Relaxed point defects in Na2BiSbO6 (R3)

Each is one defect in a periodic cell, named by the atoms that it adds and removes. Nearby atoms may have rearranged, and its site needn't be the most stable one. Unless it was free, the lattice is the bulk crystal's, which may come from another functional.

One Bi vacancy (Bi5Na12O36Sb6, charge -5), loosely relaxed in r2SCAN:
59
Lattice="-2.7273 -7.8729 5.2909 -8.1818 1.5746 5.2909 -8.1818 -1.5746 -5.2909" pbc="T T T"
O -10.25 -1.242 -3.878
O -9.191 -6.125 -1.572
O -12.008 -1.327 -1.453
O -8.877 -3.403 -1.212
O -6.258 -1.252 -1.22
Na -10.913 -3.121 -0.464
Na -5.464 -3.14 -0.464
Na -8.173 -1.59 -0.102
Na -13.745 -1.519 0.447
Na -2.634 -1.499 0.428
Na -10.912 -6.412 0.453
O -9.585 -7.812 1.414
O -15.655 -1.871 1.406
O -12.936 -6.394 1.487
O -15.548 -4.552 1.542
O -10.049 -4.502 1.528
O -4.567 -4.466 1.518
O -12.506 -3.261 1.506
O -7.031 -3.235 1.513
O -10.2 -1.747 1.508
O -4.707 -1.733 1.534
O -12.71 0.234 1.452
O -7.296 0.234 1.505
O -7.294 -6.396 1.577
Bi -8.161 -4.757 2.465
Bi -13.717 -4.747 2.491
Bi -2.691 -4.714 2.504
Bi -10.922 0.004 2.468
Bi -5.416 0.043 2.475
Sb -8.303 -7.959 2.778
Sb -13.483 -7.944 2.793
Sb -10.922 -3.166 2.756
Sb -5.454 -3.131 2.768
Sb -16.364 -2.962 2.761
O -6.444 -8.062 3.714
O -14.31 -6.314 3.773
O -8.764 -6.252 3.831
O -3.395 -6.317 3.766
O -11.95 -4.475 3.817
O -6.496 -4.426 3.837
O -14.659 -3.398 3.82
O -9.226 -3.378 3.785
O -3.799 -3.398 3.831
O -11.528 -1.597 3.812
O -6.097 -1.561 3.789
O -9.215 0.21 3.77
O -12.113 -7.982 4.065
Na -10.881 -6.342 4.791
Na -16.355 -6.279 4.874
Na -5.507 -6.306 4.909
Na -8.159 -1.567 4.909
Na -13.58 -4.739 5.642
Na -8.226 -4.706 5.665
O -10.255 -4.888 6.746
O -9.823 -1.696 6.747
O -12.476 -6.407 6.777
O -7.16 -6.273 6.861
Sb -10.913 -6.313 8.032
O -9.268 -6.523 9.092

One Sb vacancy (Bi6Na12O36Sb5, charge -5), loosely relaxed in r2SCAN:
59
Lattice="-2.7273 -7.8729 5.2909 -8.1818 1.5746 5.2909 -8.1818 -1.5746 -5.2909" pbc="T T T"
O -10.044 -1.295 -3.778
Bi -8.19 -1.809 -2.746
O -11.946 -1.332 -1.495
O -6.411 -1.343 -1.41
O -8.851 -2.963 -1.262
O -9.428 -6.255 -1.245
Na -10.872 -3.179 -0.451
Na -5.47 -3.184 -0.419
Na -10.962 -6.364 0.445
Na -13.587 -1.598 0.391
Na -8.185 -1.547 0.374
Na -2.746 -1.507 0.4
O -15.619 -1.396 1.125
O -7.459 -6.464 1.541
O -12.96 -6.397 1.545
O -9.991 -4.479 1.47
O -12.472 -3.263 1.492
O -7.025 -3.236 1.515
O -10.206 -1.742 1.503
O -4.778 -1.71 1.484
O -12.739 0.269 1.497
O -7.293 0.262 1.49
O -9.808 -7.958 1.644
O -4.558 -4.492 1.604
Bi -8.17 -4.716 2.478
Bi -13.862 -4.626 2.52
Bi -2.543 -4.594 2.534
Bi -10.903 -0.023 2.491
Bi -5.45 0.015 2.497
Sb -8.22 -7.892 2.792
Sb -13.574 -7.838 2.761
Sb -10.951 -3.206 2.751
Sb -5.42 -3.162 2.777
O -3.517 -6.344 3.719
O -11.864 -4.587 3.744
O -6.488 -8.1 3.794
O -11.925 -8.038 3.787
O -14.332 -6.371 3.82
O -8.766 -6.285 3.85
O -6.504 -4.496 3.79
O -9.224 -3.368 3.759
O -11.582 -1.593 3.763
O -6.116 -1.565 3.774
O -9.211 0.221 3.76
O -3.813 -3.312 3.861
O -14.442 -3.458 4.029
Na -10.89 -6.312 4.813
Na -16.365 -6.268 4.868
Na -5.465 -6.258 4.882
Na -8.2 -1.555 5.196
Na -13.536 -4.704 5.687
Na -8.223 -4.745 5.689
O -7.109 -3.045 6.439
O -10.052 -1.766 6.447
O -12.496 -6.481 6.721
O -7.04 -6.429 6.766
O -10.243 -4.887 6.767
Sb -10.933 -6.249 8.026
O -9.23 -6.487 9.043

One Sb vacancy (Bi6Na12O36Sb5, charge -4, atomic moments summing to 0.8 μB), loosely relaxed in r2SCAN:
59
Lattice="-2.7273 -7.8729 5.2909 -8.1818 1.5746 5.2909 -8.1818 -1.5746 -5.2909" pbc="T T T"
O -10.03 -1.309 -3.778
Bi -8.161 -1.775 -2.787
O -11.941 -1.337 -1.492
O -6.428 -1.342 -1.429
O -9.405 -6.229 -1.265
O -8.835 -2.97 -1.268
Na -10.882 -3.188 -0.449
Na -5.472 -3.16 -0.415
Na -10.948 -6.343 0.437
Na -13.58 -1.596 0.391
Na -8.176 -1.551 0.398
Na -2.749 -1.51 0.402
O -15.319 -4.616 1.185
O -15.608 -1.44 1.158
O -7.468 -6.452 1.537
O -12.934 -6.424 1.545
O -10.009 -4.478 1.486
O -12.482 -3.268 1.493
O -7.036 -3.241 1.518
O -10.213 -1.737 1.503
O -4.783 -1.712 1.487
O -12.735 0.277 1.495
O -7.291 0.268 1.488
O -9.801 -7.947 1.62
O -4.568 -4.49 1.589
Bi -13.834 -4.663 2.48
Bi -8.18 -4.714 2.492
Bi -2.565 -4.604 2.51
Bi -10.904 -0.015 2.496
Bi -5.453 0.011 2.501
Sb -13.58 -7.858 2.759
Sb -8.215 -7.884 2.785
Sb -10.955 -3.19 2.753
Sb -5.429 -3.163 2.777
O -3.465 -6.318 3.733
O -11.926 -8.101 3.798
O -6.493 -8.096 3.796
O -14.303 -6.362 3.816
O -8.783 -6.289 3.845
O -11.93 -4.552 3.758
O -6.507 -4.494 3.798
O -9.248 -3.377 3.78
O -3.808 -3.327 3.848
O -11.588 -1.588 3.768
O -6.113 -1.568 3.783
O -9.213 0.236 3.768
O -14.452 -3.451 4.014
Na -10.912 -6.313 4.805
Na -16.347 -6.272 4.861
Na -5.45 -6.261 4.871
Na -8.196 -1.558 5.169
Na -8.226 -4.756 5.694
Na -13.563 -4.711 5.705
O -10.023 -1.752 6.474
O -12.495 -6.467 6.732
O -7.031 -6.436 6.771
O -10.248 -4.882 6.759
Sb -10.923 -6.25 8.025
O -9.224 -6.484 9.045

One interstitial O atom (Bi6Na12O37Sb6, charge -2), loosely relaxed in r2SCAN:
61
Lattice="-2.7273 -7.8729 5.2909 -8.1818 1.5746 5.2909 -8.1818 -1.5746 -5.2909" pbc="T T T"
O -10.076 -1.46 -3.719
Bi -8.213 -1.61 -2.78
O -11.995 -1.371 -1.509
O -6.478 -1.392 -1.497
O -9.405 -6.025 -1.404
O -8.817 -3.153 -1.42
Na -5.454 -3.324 -0.577
Na -10.89 -3.133 -0.545
Na -13.826 -1.298 0.256
Na -10.929 -6.288 0.441
Na -8.084 -1.588 0.38
Na -2.799 -1.572 0.379
O -12.079 -3.008 1.331
O -9.746 -8.05 1.485
O -12.887 -6.674 1.462
O -7.471 -6.498 1.516
O -15.804 -4.511 1.546
O -4.642 -4.479 1.503
O -7.062 -3.291 1.499
O -15.803 -1.75 1.499
O -4.827 -1.742 1.462
O -12.696 0.279 1.476
O -7.317 0.305 1.464
O -9.989 -4.481 1.561
O -1.754 -3.164 1.598
O -9.89 -1.688 1.711
O -13.343 -2.556 1.914
Bi -13.732 -4.736 2.412
Bi -8.154 -4.781 2.515
Bi -2.811 -4.707 2.507
Bi -10.87 -0.014 2.505
Bi -5.479 0.001 2.456
Sb -13.638 -7.914 2.759
Sb -8.172 -7.931 2.76
Sb -16.465 -3.181 2.82
Sb -5.509 -3.138 2.751
Sb -10.786 -3.124 2.866
O -11.964 -8.17 3.843
O -6.511 -8.136 3.82
O -14.26 -6.417 3.839
O -8.825 -6.377 3.808
O -3.42 -6.304 3.796
O -6.483 -4.506 3.82
O -11.918 -4.347 3.84
O -3.874 -3.358 3.82
O -6.172 -1.562 3.772
O -9.2 0.31 3.837
O -9.148 -3.462 3.901
O -11.432 -1.547 3.883
O -14.931 -3.536 3.955
Na -10.974 -6.27 4.796
Na -16.337 -6.178 4.793
Na -5.463 -6.334 4.879
Na -8.233 -1.579 4.92
Na -13.665 -4.751 5.623
Na -8.234 -4.767 5.705
O -12.508 -6.392 6.782
O -7.053 -6.449 6.752
O -10.278 -4.842 6.772
Sb -10.929 -6.265 8.032
O -9.236 -6.46 9.039

One interstitial Na atom (Bi6Na13O36Sb6, charge +1), loosely relaxed in r2SCAN:
61
Lattice="-2.7273 -7.8729 5.2909 -8.1818 1.5746 5.2909 -8.1818 -1.5746 -5.2909" pbc="T T T"
O -9.945 -1.278 -3.914
Bi -8.171 -1.571 -2.797
O -11.88 -1.302 -1.577
O -9.246 -6.035 -1.465
O -8.832 -3.133 -1.485
O -6.503 -1.32 -1.485
Na -10.936 -3.226 -0.482
Na -5.483 -3.155 -0.428
Na -10.9 -0.003 0.028
Na -10.891 -6.304 0.399
Na -13.701 -1.576 0.44
Na -8.144 -1.63 0.446
Na -2.727 -1.588 0.581
O -12.984 -6.38 1.378
O -9.727 -8.024 1.469
O -7.464 -6.459 1.498
O -15.479 -4.456 1.516
O -10.007 -4.428 1.466
O -4.561 -4.446 1.502
O -7.025 -3.279 1.494
O -12.492 -3.23 1.514
O -15.68 -1.729 1.519
O -4.783 -1.723 1.504
O -7.31 0.247 1.51
O -10.258 -1.637 1.573
O -12.639 0.248 1.574
Sb -13.635 -7.858 2.539
Bi -13.643 -4.704 2.493
Bi -8.181 -4.729 2.483
Bi -2.731 -4.727 2.493
Bi -5.456 -0.004 2.493
Sb -8.176 -7.874 2.752
Sb -10.904 -3.16 2.76
Sb -16.377 -3.146 2.781
Sb -5.456 -3.148 2.775
Bi -10.899 -0.01 2.797
O -12.009 -8.061 3.717
O -14.267 -6.363 3.724
O -8.817 -6.307 3.777
O -3.349 -6.312 3.793
O -11.951 -4.51 3.784
O -6.517 -4.463 3.808
O -14.706 -3.403 3.831
O -9.236 -3.396 3.795
O -3.79 -3.407 3.811
O -6.06 -1.57 3.827
O -6.572 -8.103 3.934
O -11.524 -1.66 3.941
O -9.156 0.278 3.934
Na -5.445 -6.255 4.73
Na -10.835 -6.279 4.808
Na -16.402 -6.237 4.798
Na -8.157 -1.612 4.865
Na -13.604 -4.662 5.731
Na -8.192 -4.707 5.686
O -7.064 -6.463 6.674
O -10.256 -4.883 6.761
O -9.755 -1.709 6.793
O -12.548 -6.5 6.866
Sb -10.903 -6.3 8.048
O -9.205 -6.515 9.073

One interstitial Bi atom (Bi7Na12O36Sb6, charge +5), loosely relaxed in r2SCAN:
61
Lattice="-2.7273 -7.8729 5.2909 -8.1818 1.5746 5.2909 -8.1818 -1.5746 -5.2909" pbc="T T T"
O -10.05 -1.397 -3.78
Bi -8.253 -1.682 -2.783
O -9.219 -6.101 -1.473
O -6.327 -1.556 -1.46
O -8.773 -3.217 -1.4
O -11.881 -1.411 -1.38
Na -10.929 -3.329 -0.446
Bi -5.473 -3.253 -0.385
Na -10.88 -6.453 0.374
Na -8.395 -1.556 0.483
Na -2.578 -1.633 0.451
Na -13.638 -1.651 0.582
O -7.532 -6.476 1.334
O -4.595 -4.482 1.269
O -6.992 -3.342 1.304
O -4.854 -1.832 1.32
O -12.645 0.202 1.394
O -9.771 -8.196 1.498
O -12.951 -6.568 1.457
O -10.072 -4.535 1.483
O -12.489 -3.351 1.533
O -15.69 -1.8 1.55
O -7.172 0.149 1.586
O -15.42 -4.5 1.656
O -10.277 -1.787 1.665
Bi -8.248 -4.828 2.422
Sb -8.131 -7.94 2.532
Bi -13.559 -4.864 2.473
Bi -10.878 0 2.5
Sb -5.455 -3.255 2.716
Sb -13.619 -7.96 2.767
Sb -10.93 -3.264 2.798
Sb -16.39 -3.194 2.805
Bi -5.448 -0.026 2.786
O -3.773 -3.513 3.646
O -6.556 -8.133 3.742
O -8.845 -6.477 3.668
O -3.38 -6.355 3.711
O -6.54 -4.581 3.658
O -11.92 -8.189 3.812
O -14.216 -6.373 3.809
O -9.229 -3.475 3.789
O -6.035 -1.747 3.821
O -9.259 0.194 3.833
O -11.99 -4.51 3.881
O -14.598 -3.294 3.888
O -11.748 -1.647 3.891
Na -16.344 -6.357 4.696
Na -10.945 -6.307 4.791
Na -5.368 -6.331 4.797
Na -8.17 -1.614 4.832
Na -8.193 -7.768 5.322
Na -13.613 -4.984 5.696
Na -8.121 -4.655 5.737
O -12.397 -6.561 6.734
O -10.149 -4.994 6.761
O -9.72 -1.789 6.755
O -7.087 -6.547 6.875
Bi -10.826 -3.267 7.715
Sb -10.891 -6.382 8.048
O -9.321 -6.622 9.252

One interstitial Bi atom (Bi7Na12O36Sb6, charge +3), loosely relaxed in r2SCAN:
61
Lattice="-2.7273 -7.8729 5.2909 -8.1818 1.5746 5.2909 -8.1818 -1.5746 -5.2909" pbc="T T T"
O -10.035 -1.394 -3.791
Bi -8.205 -1.651 -2.814
O -6.4 -1.405 -1.555
O -9.234 -6.114 -1.492
O -8.73 -3.216 -1.434
O -11.868 -1.393 -1.37
Bi -5.486 -3.308 -0.458
Na -10.883 -3.285 -0.441
Na -10.897 -6.403 0.368
Na -2.61 -1.633 0.441
Na -13.637 -1.654 0.545
Na -8.332 -1.576 0.458
O -9.772 -8.147 1.395
O -7.516 -6.456 1.354
O -4.585 -4.499 1.415
O -12.653 0.207 1.381
O -12.957 -6.553 1.459
O -15.458 -4.514 1.544
O -10.041 -4.545 1.493
O -12.494 -3.344 1.519
O -7.018 -3.313 1.467
O -15.683 -1.802 1.523
O -4.816 -1.76 1.526
O -10.249 -1.806 1.558
O -7.165 0.151 1.577
Sb -8.161 -7.931 2.517
Bi -13.614 -4.84 2.457
Bi -8.208 -4.798 2.467
Bi -2.702 -4.832 2.459
Bi -10.875 -0.049 2.482
Sb -13.623 -7.958 2.759
Sb -16.394 -3.22 2.762
Sb -10.911 -3.249 2.766
Sb -5.452 -3.241 2.808
Bi -5.429 -0.083 2.786
O -6.563 -8.162 3.724
O -8.835 -6.453 3.68
O -3.365 -6.39 3.743
O -11.92 -8.171 3.783
O -14.233 -6.379 3.792
O -6.516 -4.598 3.756
O -14.684 -3.457 3.836
O -9.246 -3.486 3.811
O -3.77 -3.511 3.763
O -11.594 -1.653 3.833
O -9.243 0.182 3.813
O -12.012 -4.483 3.854
O -6.049 -1.735 3.934
Na -16.358 -6.352 4.693
Na -5.367 -6.357 4.796
Na -10.953 -6.29 4.774
Na -8.198 -1.64 4.842
Na -8.199 -7.814 5.314
Na -13.618 -4.973 5.696
Na -8.14 -4.703 5.727
O -12.408 -6.563 6.733
O -10.178 -4.978 6.768
O -9.764 -1.781 6.766
O -7.086 -6.563 6.871
Sb -10.882 -6.393 8.041
O -9.296 -6.626 9.23

One interstitial Bi atom (Bi7Na12O36Sb6, charge +4, atomic moments summing to 0.9 μB), loosely relaxed in r2SCAN:
61
Lattice="-2.7273 -7.8729 5.2909 -8.1818 1.5746 5.2909 -8.1818 -1.5746 -5.2909" pbc="T T T"
O -10.041 -1.394 -3.789
Bi -8.229 -1.661 -2.803
O -9.228 -6.109 -1.486
O -6.369 -1.463 -1.517
O -8.744 -3.212 -1.417
O -11.874 -1.398 -1.376
Na -10.905 -3.297 -0.444
Bi -5.484 -3.288 -0.426
Na -10.894 -6.416 0.37
Na -2.595 -1.63 0.443
Na -8.358 -1.554 0.47
Na -13.641 -1.652 0.556
O -7.521 -6.462 1.346
O -9.771 -8.164 1.442
O -4.59 -4.486 1.352
O -7.007 -3.322 1.397
O -12.649 0.207 1.387
O -12.956 -6.559 1.456
O -10.058 -4.544 1.489
O -12.497 -3.345 1.528
O -15.685 -1.799 1.538
O -4.833 -1.781 1.456
O -15.444 -4.505 1.593
O -10.266 -1.8 1.603
O -7.164 0.15 1.575
Bi -8.226 -4.809 2.446
Bi -2.68 -4.839 2.443
Sb -8.145 -7.933 2.524
Bi -13.59 -4.852 2.463
Bi -10.874 -0.028 2.488
Sb -13.62 -7.958 2.761
Sb -10.921 -3.258 2.78
Sb -16.398 -3.206 2.78
Sb -5.453 -3.243 2.774
Bi -5.435 -0.068 2.781
O -6.556 -8.15 3.73
O -8.835 -6.463 3.676
O -3.37 -6.38 3.727
O -6.531 -4.587 3.716
O -3.774 -3.523 3.719
O -11.917 -8.173 3.793
O -14.232 -6.375 3.795
O -9.238 -3.478 3.798
O -9.247 0.178 3.816
O -12.004 -4.495 3.866
O -14.653 -3.396 3.862
O -6.04 -1.741 3.898
O -11.657 -1.65 3.86
Na -16.359 -6.359 4.695
Na -10.942 -6.297 4.779
Na -5.369 -6.343 4.795
Na -8.182 -1.635 4.843
Na -8.187 -7.8 5.315
Na -13.615 -4.982 5.695
Na -8.126 -4.695 5.734
O -12.402 -6.565 6.73
O -10.164 -4.986 6.764
O -9.751 -1.781 6.764
O -7.084 -6.56 6.872
Sb -10.884 -6.394 8.04
O -9.306 -6.631 9.236

One interstitial Sb atom (Bi6Na12O36Sb7, charge +5), loosely relaxed in r2SCAN:
61
Lattice="-2.7273 -7.8729 5.2909 -8.1818 1.5746 5.2909 -8.1818 -1.5746 -5.2909" pbc="T T T"
O -10.029 -1.404 -3.753
Bi -8.24 -1.704 -2.735
O -9.215 -6.102 -1.458
O -8.822 -3.228 -1.38
O -6.272 -1.67 -1.408
O -11.893 -1.409 -1.38
Na -10.97 -3.343 -0.447
Sb -5.469 -3.239 -0.375
Na -10.87 -6.471 0.39
Na -8.403 -1.557 0.506
Na -2.573 -1.646 0.481
Na -13.638 -1.638 0.613
O -4.607 -4.442 1.137
O -6.961 -3.356 1.176
O -4.878 -1.88 1.169
O -7.565 -6.479 1.309
O -12.638 0.217 1.397
O -9.776 -8.22 1.532
O -12.95 -6.567 1.47
O -10.094 -4.515 1.484
O -12.493 -3.359 1.549
O -15.687 -1.807 1.574
O -7.183 0.159 1.585
O -15.408 -4.507 1.717
O -10.293 -1.777 1.709
Bi -8.26 -4.818 2.389
Sb -8.13 -7.933 2.532
Bi -13.545 -4.87 2.506
Bi -10.894 0.006 2.535
Sb -5.456 -3.262 2.612
Sb -13.604 -7.965 2.778
Sb -10.948 -3.252 2.83
Bi -5.455 -0.008 2.776
Sb -16.362 -3.187 2.853
O -6.536 -4.572 3.582
O -3.786 -3.501 3.568
O -6.552 -8.087 3.735
O -8.846 -6.473 3.662
O -3.379 -6.332 3.703
O -6.033 -1.763 3.735
O -11.912 -8.196 3.84
O -14.208 -6.384 3.83
O -9.228 -3.469 3.786
O -11.965 -4.545 3.892
O -14.534 -3.17 3.932
O -11.876 -1.648 3.925
O -9.27 0.202 3.861
Na -16.341 -6.37 4.69
Na -10.93 -6.331 4.814
Na -5.366 -6.306 4.799
Na -8.149 -1.609 4.841
Na -8.192 -7.792 5.309
Na -13.615 -4.964 5.713
Na -8.107 -4.646 5.74
O -12.411 -6.567 6.753
O -10.14 -5.001 6.765
O -9.676 -1.793 6.761
O -7.074 -6.552 6.868
Bi -10.805 -3.258 7.698
Sb -10.908 -6.376 8.059
O -9.332 -6.629 9.258

One interstitial Sb atom (Bi6Na12O36Sb7, charge +3), loosely relaxed in r2SCAN:
61
Lattice="-2.7273 -7.8729 5.2909 -8.1818 1.5746 5.2909 -8.1818 -1.5746 -5.2909" pbc="T T T"
O -10.04 -1.388 -3.783
Bi -8.21 -1.639 -2.806
O -6.379 -1.462 -1.566
O -9.223 -6.098 -1.494
O -8.77 -3.203 -1.439
O -11.874 -1.38 -1.354
Sb -5.458 -3.327 -0.454
Na -10.906 -3.293 -0.448
Na -10.901 -6.401 0.363
Na -8.325 -1.595 0.462
Na -2.624 -1.632 0.468
Na -13.644 -1.66 0.574
O -4.562 -4.446 1.303
O -9.775 -8.136 1.406
O -7.52 -6.471 1.351
O -7.002 -3.352 1.4
O -12.652 0.203 1.379
O -12.965 -6.554 1.463
O -10.045 -4.548 1.494
O -12.481 -3.361 1.511
O -15.697 -1.789 1.52
O -4.82 -1.734 1.522
O -15.447 -4.501 1.593
O -10.241 -1.807 1.601
O -7.175 0.147 1.586
Bi -2.686 -4.832 2.428
Sb -8.158 -7.942 2.522
Bi -13.596 -4.84 2.468
Bi -8.206 -4.804 2.458
Bi -10.889 -0.048 2.494
Sb -13.629 -7.956 2.768
Sb -10.915 -3.265 2.777
Sb -16.386 -3.191 2.779
Sb -5.456 -3.232 2.757
Bi -5.436 -0.079 2.801
O -6.558 -8.154 3.727
O -8.821 -6.463 3.689
O -3.365 -6.379 3.727
O -6.493 -4.602 3.717
O -3.776 -3.518 3.71
O -11.926 -8.161 3.795
O -14.243 -6.366 3.799
O -9.248 -3.487 3.818
O -14.606 -3.332 3.846
O -11.712 -1.684 3.833
O -9.259 0.18 3.827
O -11.994 -4.52 3.853
O -6.063 -1.755 3.916
Na -16.371 -6.354 4.707
Na -5.363 -6.354 4.798
Na -10.935 -6.302 4.786
Na -8.196 -1.634 4.848
Na -8.194 -7.851 5.323
Na -13.616 -4.963 5.705
Na -8.118 -4.702 5.741
O -12.419 -6.565 6.744
O -10.166 -4.993 6.764
O -9.736 -1.781 6.755
O -7.092 -6.559 6.883
Sb -10.891 -6.397 8.043
O -9.313 -6.631 9.242

One interstitial Sb atom (Bi6Na12O36Sb7, charge +4, atomic moments summing to 0.8 μB), loosely relaxed in r2SCAN:
61
Lattice="-2.7273 -7.8729 5.2909 -8.1818 1.5746 5.2909 -8.1818 -1.5746 -5.2909" pbc="T T T"
O -10.035 -1.398 -3.756
Bi -8.237 -1.691 -2.748
O -9.216 -6.101 -1.472
O -8.817 -3.224 -1.393
O -6.286 -1.635 -1.434
O -11.881 -1.397 -1.369
Na -10.962 -3.331 -0.432
Sb -5.469 -3.241 -0.381
Na -10.872 -6.456 0.376
Na -8.386 -1.572 0.498
Na -2.581 -1.639 0.474
Na -13.643 -1.635 0.597
O -4.584 -4.444 1.167
O -6.957 -3.371 1.198
O -4.876 -1.852 1.222
O -7.563 -6.5 1.31
O -12.645 0.205 1.402
O -9.776 -8.204 1.508
O -12.944 -6.558 1.482
O -10.118 -4.527 1.496
O -12.502 -3.339 1.556
O -15.683 -1.801 1.566
O -7.187 0.157 1.572
O -15.421 -4.507 1.682
O -10.277 -1.788 1.692
Bi -8.257 -4.819 2.395
Sb -8.135 -7.94 2.537
Bi -13.563 -4.854 2.505
Bi -10.888 -0.004 2.528
Sb -5.451 -3.262 2.641
Sb -13.613 -7.958 2.78
Sb -10.947 -3.253 2.83
Sb -16.368 -3.188 2.833
Bi -5.443 -0.04 2.768
O -6.512 -4.586 3.608
O -3.777 -3.489 3.592
O -6.55 -8.097 3.738
O -8.848 -6.48 3.669
O -3.364 -6.35 3.71
O -11.918 -8.187 3.836
O -14.219 -6.377 3.829
O -9.249 -3.47 3.81
O -6.052 -1.778 3.768
O -11.981 -4.536 3.895
O -14.552 -3.198 3.912
O -11.849 -1.648 3.912
O -9.259 0.198 3.854
Na -16.352 -6.37 4.697
Na -10.931 -6.323 4.813
Na -5.359 -6.309 4.802
Na -8.16 -1.618 4.843
Na -8.186 -7.795 5.314
Na -13.62 -4.959 5.713
Na -8.109 -4.658 5.723
O -12.413 -6.558 6.756
O -10.134 -5.011 6.76
O -9.677 -1.781 6.753
O -7.07 -6.541 6.868
Bi -10.818 -3.258 7.686
Sb -10.893 -6.383 8.053
O -9.318 -6.64 9.247

O in place of one Na atom (Bi6Na11O37Sb6, charge +1), loosely relaxed in r2SCAN:
60
Lattice="-2.7273 -7.8729 5.2909 -8.1818 1.5746 5.2909 -8.1818 -1.5746 -5.2909" pbc="T T T"
O -10.014 -1.296 -3.807
Bi -8.186 -1.561 -2.735
O -9.189 -6.081 -1.555
O -6.416 -1.346 -1.587
O -8.843 -3.193 -1.545
O -11.965 -1.273 -1.496
Na -5.507 -3.078 -0.461
Na -10.786 -3.028 -0.421
Na -10.946 -6.27 0.425
Na -13.631 -1.576 0.432
Na -2.655 -1.572 0.388
O -7.132 -0.595 1.141
O -13.009 -6.417 1.438
O -15.46 -4.435 1.447
O -15.703 -1.681 1.449
O -12.726 0.363 1.378
O -9.793 -7.971 1.458
O -7.516 -6.338 1.461
O -10.048 -4.428 1.507
O -12.517 -3.272 1.5
O -7.016 -3.036 1.462
O -10.34 -1.719 1.491
O -4.607 -4.5 1.575
O -4.583 -1.802 1.574
O -7.787 -1.679 1.678
Bi -13.656 -4.714 2.492
Bi -8.263 -4.705 2.528
Bi -2.696 -4.691 2.486
Bi -5.362 -0.064 2.462
Bi -10.973 -0.022 2.468
Sb -13.625 -7.849 2.716
Sb -8.202 -7.844 2.678
Sb -16.348 -3.129 2.698
Sb -10.969 -3.127 2.781
Sb -5.342 -3.13 2.852
O -6.506 -8.052 3.713
O -6.537 -4.422 3.745
O -11.98 -8.052 3.763
O -14.284 -6.3 3.775
O -8.823 -6.307 3.799
O -11.965 -4.481 3.819
O -14.702 -3.369 3.784
O -9.263 -3.35 3.814
O -11.586 -1.561 3.834
O -6.019 -1.578 3.841
O -9.285 0.243 3.83
O -3.434 -6.204 3.881
O -3.7 -3.391 3.869
Na -10.962 -6.358 4.81
Na -16.379 -6.32 4.763
Na -5.555 -6.262 4.845
Na -8.145 -1.555 4.798
Na -13.632 -4.748 5.672
Na -8.235 -4.676 5.732
O -7.066 -6.406 6.741
O -9.754 -1.74 6.704
O -12.422 -6.495 6.774
O -10.27 -4.952 6.847
Sb -11.088 -6.189 8.196
O -9.346 -6.636 8.919

O in place of one Na atom (Bi6Na11O37Sb6, charge +3), loosely relaxed in r2SCAN:
60
Lattice="-2.7273 -7.8729 5.2909 -8.1818 1.5746 5.2909 -8.1818 -1.5746 -5.2909" pbc="T T T"
O -10.102 -1.261 -3.759
Bi -8.316 -1.613 -2.723
O -9.216 -6.083 -1.523
O -8.898 -3.208 -1.509
O -11.926 -1.225 -1.402
O -6.482 -1.407 -1.26
Na -5.337 -3.322 -0.45
Na -10.818 -3.051 -0.36
O -6.894 -1 0.189
Na -2.659 -1.547 0.385
Na -10.93 -6.296 0.462
Na -13.651 -1.581 0.482
O -7.708 -1.875 0.747
O -6.985 -3.139 1.319
O -13.005 -6.386 1.477
O -7.536 -6.392 1.5
O -10.061 -4.453 1.52
O -15.455 -4.397 1.457
O -4.586 -4.444 1.538
O -12.497 -3.227 1.515
O -15.677 -1.655 1.528
O -10.245 -1.725 1.541
O -4.627 -1.719 1.539
O -12.802 0.274 1.554
O -9.776 -8.052 1.69
Bi -13.65 -4.661 2.5
Bi -8.278 -4.72 2.521
Bi -2.718 -4.636 2.51
Bi -10.946 -0.047 2.508
Bi -5.249 -0.015 2.552
Sb -16.354 -3.142 2.745
Sb -13.611 -7.766 2.787
Sb -8.141 -7.815 2.785
Sb -10.948 -3.124 2.798
Sb -5.371 -3.109 2.789
O -6.547 -4.396 3.67
O -6.132 -1.534 3.722
O -6.481 -8.067 3.797
O -11.952 -8.045 3.804
O -14.267 -6.243 3.827
O -11.985 -4.433 3.841
O -14.719 -3.375 3.817
O -9.242 -3.377 3.82
O -3.753 -3.31 3.847
O -8.8 -6.312 3.874
O -3.446 -6.156 3.919
O -11.52 -1.56 3.873
O -9.277 0.296 3.861
Na -16.362 -6.3 4.808
Na -10.993 -6.246 4.816
Na -8.202 -1.544 4.836
Na -5.57 -6.204 4.883
Na -13.644 -4.745 5.7
Na -8.281 -4.628 5.772
O -9.746 -1.695 6.747
O -12.445 -6.507 6.774
O -7.09 -6.345 6.817
O -10.335 -4.894 6.857
Sb -11.14 -6.125 8.2
O -9.364 -6.656 8.794
